Relaxed structures: Pnma Ca2Ge(011) on Fm-3m BaF2(110)

1 cell of Ca2Ge(011) on 3 of BaF2(110), with [100] along [1-1-2]; the film is strained by +4.4% and −1.0% in the plane and −1.1% along its normal. The learned potential PET-MAD placed the film on the substrate, for up to three pairs of terminations. DFT then relaxed up to 6 Å on each side of the interface, with the rest of the substrate held and the rest of the film rigid, and the same atoms of each slab alone.

The interface (27 Ba, 48 Ca, 54 F and 24 Ge atoms), relaxed in r2SCAN+rVV10:
153
Lattice="4.3524 6.1552 0 -8.7048 6.1552 0 0 0 57.6" pbc="T T F"
F -6.527 4.73 7.166
F -2.175 4.73 7.166
F 2.177 4.73 7.166
F -6.528 7.579 7.176
F -2.176 7.579 7.176
F 2.176 7.579 7.176
Ba -0.001 0 7.254
Ba -4.354 6.155 7.254
Ba -0.001 6.155 7.254
Ba -2.179 3.079 9.231
Ba 2.174 3.079 9.231
Ba -2.179 9.234 9.231
F 0 1.529 9.311
F -4.354 4.629 9.31
F -0.001 4.629 9.31
F -4.352 7.684 9.311
F 0 7.684 9.311
F -4.354 10.784 9.31
Ba -0.002 0 11.505
F -2.177 1.545 11.473
F -2.175 4.61 11.473
F 2.177 4.61 11.473
Ba -4.354 6.156 11.505
Ba -0.002 6.156 11.505
F -6.53 7.7 11.473
F -2.177 7.7 11.473
F -2.176 10.765 11.473
F 0 1.539 13.671
Ba -2.176 3.078 13.671
Ba 2.176 3.078 13.671
F -4.352 4.616 13.671
F 0 4.616 13.671
F -4.352 7.694 13.671
F 0 7.694 13.671
Ba -2.176 9.233 13.671
F -4.352 10.772 13.671
Ba 0 0 15.847
F -2.176 1.539 15.847
F -6.529 4.616 15.847
F -2.176 4.616 15.847
F 2.176 4.616 15.847
Ba -4.352 6.155 15.847
Ba 0 6.155 15.847
F -6.529 7.694 15.847
F -2.176 7.694 15.847
F 0 1.539 18.023
Ba -2.176 3.078 18.023
Ba 2.176 3.078 18.023
F -4.352 4.616 18.023
F 0 4.616 18.023
F -4.352 7.694 18.023
F 0 7.694 18.023
Ba -2.176 9.233 18.023
F -4.352 10.772 18.023
F -6.542 4.636 20.205
F -2.168 4.58 20.224
F 2.18 4.645 20.206
Ba -0.028 6.148 20.225
Ba -8.684 6.17 20.244
Ba -4.351 6.166 20.19
F -6.539 7.747 20.241
F -2.167 7.701 20.205
F 2.17 7.659 20.191
F -4.335 4.542 22.282
F -4.348 7.797 22.27
Ba -2.189 2.958 22.371
Ba 2.189 3.195 22.398
Ba -2.195 9.277 22.422
F 0.045 1.564 22.46
F -0.024 4.627 22.451
F -0.055 7.624 22.455
F -4.37 10.888 22.506
Ba -4.277 6.144 24.398
F -6.285 7.807 24.45
F -2.301 4.439 24.468
F -2.168 10.748 24.626
Ba -0.252 6.085 24.673
F 1.978 7.583 24.733
F -2.169 7.881 24.675
Ba -8.528 6.38 24.793
F 2.396 4.745 25.076
Ca -2.617 3.084 26.308
Ca -5.84 8.928 26.347
Ca -1.971 9.522 26.654
Ca 1.915 5.642 27.277
Ge 0.127 2.996 27.394
Ge -4.369 5.804 27.5
Ge 0.048 7.701 28.309
Ge -4.385 10.562 28.365
Ca -1.603 5.244 28.58
Ca -6.984 6.752 28.584
Ca -3.699 7.932 29.637
Ca -1.581 1.779 29.754
Ca -4.786 4.158 30.085
Ca 1.612 3.906 30.228
Ca -0.274 6.925 31.28
Ca -3.826 11.127 31.3
Ge -1.874 4.291 31.476
Ge -6.229 7.36 31.474
Ge 2.3 5.955 32.59
Ge -2.06 9.023 32.589
Ca -0.11 2.159 32.781
Ca -3.635 6.398 32.784
Ca -3.513 2.963 33.848
Ca -5.525 9.332 33.85
Ca -0.347 5.352 34.422
Ca -6.717 5.571 34.421
Ca 2.94 6.374 35.487
Ca -2.237 8.292 35.487
Ge 0.533 2.579 35.677
Ge -3.816 5.665 35.679
Ge 0.358 7.329 36.794
Ge -4.003 10.397 36.793
Ca -2.053 3.532 36.985
Ca -5.577 7.772 36.988
Ca -5.456 4.336 38.051
Ca 1.238 4.55 38.053
Ca 0.046 0.789 38.624
Ca -2.289 6.725 38.626
Ca 0.997 7.747 39.691
Ca -4.18 9.665 39.69
Ge -1.409 3.952 39.881
Ge -5.758 7.038 39.883
Ge 2.76 5.615 40.997
Ge -1.584 8.702 40.998
Ca 1.185 2.99 41.192
Ca -3.995 4.906 41.189
Ca -7.398 5.71 42.255
Ca -0.705 5.923 42.257
Ca -1.897 2.163 42.828
Ca -4.232 8.099 42.829
Ca 2.583 4.883 43.894
Ca -0.945 9.121 43.895
Ge 1.004 2.257 44.087
Ge -3.352 5.325 44.085
Ge 0.817 6.989 45.2
Ge -3.527 10.076 45.201
Ca -0.757 4.364 45.396
Ca -5.937 6.279 45.392
Ca -0.697 0.929 46.513
Ca -2.674 7.363 46.511
Ca -3.838 3.3 46.971
Ca -5.958 9.538 46.965
Ca 0.497 5.907 48.191
Ca -2.619 10.734 48.186
Ge -1.19 3.501 48.298
Ge -5.264 6.973 48.293
Ge -1.226 8.227 49.349
Ge 3.33 5.428 49.354
Ca 0.839 1.667 49.599
Ca -2.862 5.674 49.603
Ca 1.68 7.991 50.325
Ca -4.185 8.921 50.318

The strained slab of Pnma Ca2Ge(011) alone (48 Ca and 24 Ge atoms), relaxed in r2SCAN+rVV10:
72
Lattice="4.3524 6.1552 0 -8.7048 6.1552 0 0 0 38.4" pbc="T T F"
Ca -2.756 3.384 7.249
Ca -5.611 8.581 7.25
Ca 1.783 5.707 7.928
Ca -1.935 9.684 7.928
Ge 0.157 3.122 8.219
Ge -4.391 5.922 8.219
Ge 0.103 7.868 9.23
Ge -4.531 10.546 9.23
Ca -1.562 5.443 9.363
Ca -7.152 6.769 9.365
Ca -1.583 1.882 10.563
Ca -3.801 7.976 10.564
Ca 1.6 3.997 11.027
Ca -4.735 4.272 11.026
Ca -0.279 7.005 12.152
Ca -3.846 11.195 12.153
Ge -1.893 4.372 12.334
Ge -6.248 7.441 12.332
Ge 2.281 6.036 13.449
Ge -2.079 9.104 13.448
Ca -0.129 2.24 13.64
Ca -3.654 6.479 13.643
Ca -3.532 3.043 14.706
Ca -5.544 9.413 14.709
Ca -0.366 5.433 15.281
Ca -6.736 5.652 15.28
Ca 2.921 6.455 16.346
Ca -2.256 8.373 16.345
Ge 0.514 2.659 16.536
Ge -3.835 5.746 16.538
Ge 0.339 7.41 17.653
Ge -4.021 10.478 17.652
Ca -2.071 3.613 17.844
Ca -5.596 7.853 17.847
Ca -5.475 4.417 18.91
Ca 1.219 4.631 18.912
Ca 0.027 0.87 19.483
Ca -2.308 6.806 19.485
Ca 0.978 7.828 20.55
Ca -4.199 9.746 20.549
Ge -1.428 4.033 20.74
Ge -5.777 7.119 20.742
Ge 2.741 5.696 21.855
Ge -1.603 8.783 21.857
Ca -4.014 4.987 22.047
Ca 1.166 3.071 22.051
Ca -7.417 5.79 23.114
Ca -0.724 6.004 23.116
Ca -1.916 2.244 23.687
Ca -4.251 8.18 23.688
Ca 2.564 4.964 24.753
Ca -0.964 9.202 24.753
Ge 0.985 2.337 24.945
Ge -3.37 5.406 24.944
Ge 0.798 7.07 26.059
Ge -3.546 10.157 26.06
Ca -0.776 4.445 26.254
Ca -5.956 6.36 26.251
Ca -0.716 1.01 27.372
Ca -2.693 7.444 27.37
Ca -3.857 3.38 27.83
Ca -5.977 9.619 27.824
Ca 0.478 5.988 29.049
Ca -2.638 10.815 29.045
Ge -1.209 3.582 29.157
Ge -5.283 7.054 29.152
Ge 3.311 5.509 30.213
Ge -1.244 8.308 30.208
Ca 0.82 1.747 30.458
Ca -2.881 5.755 30.462
Ca -2.691 1.916 31.184
Ca -4.204 9.002 31.176
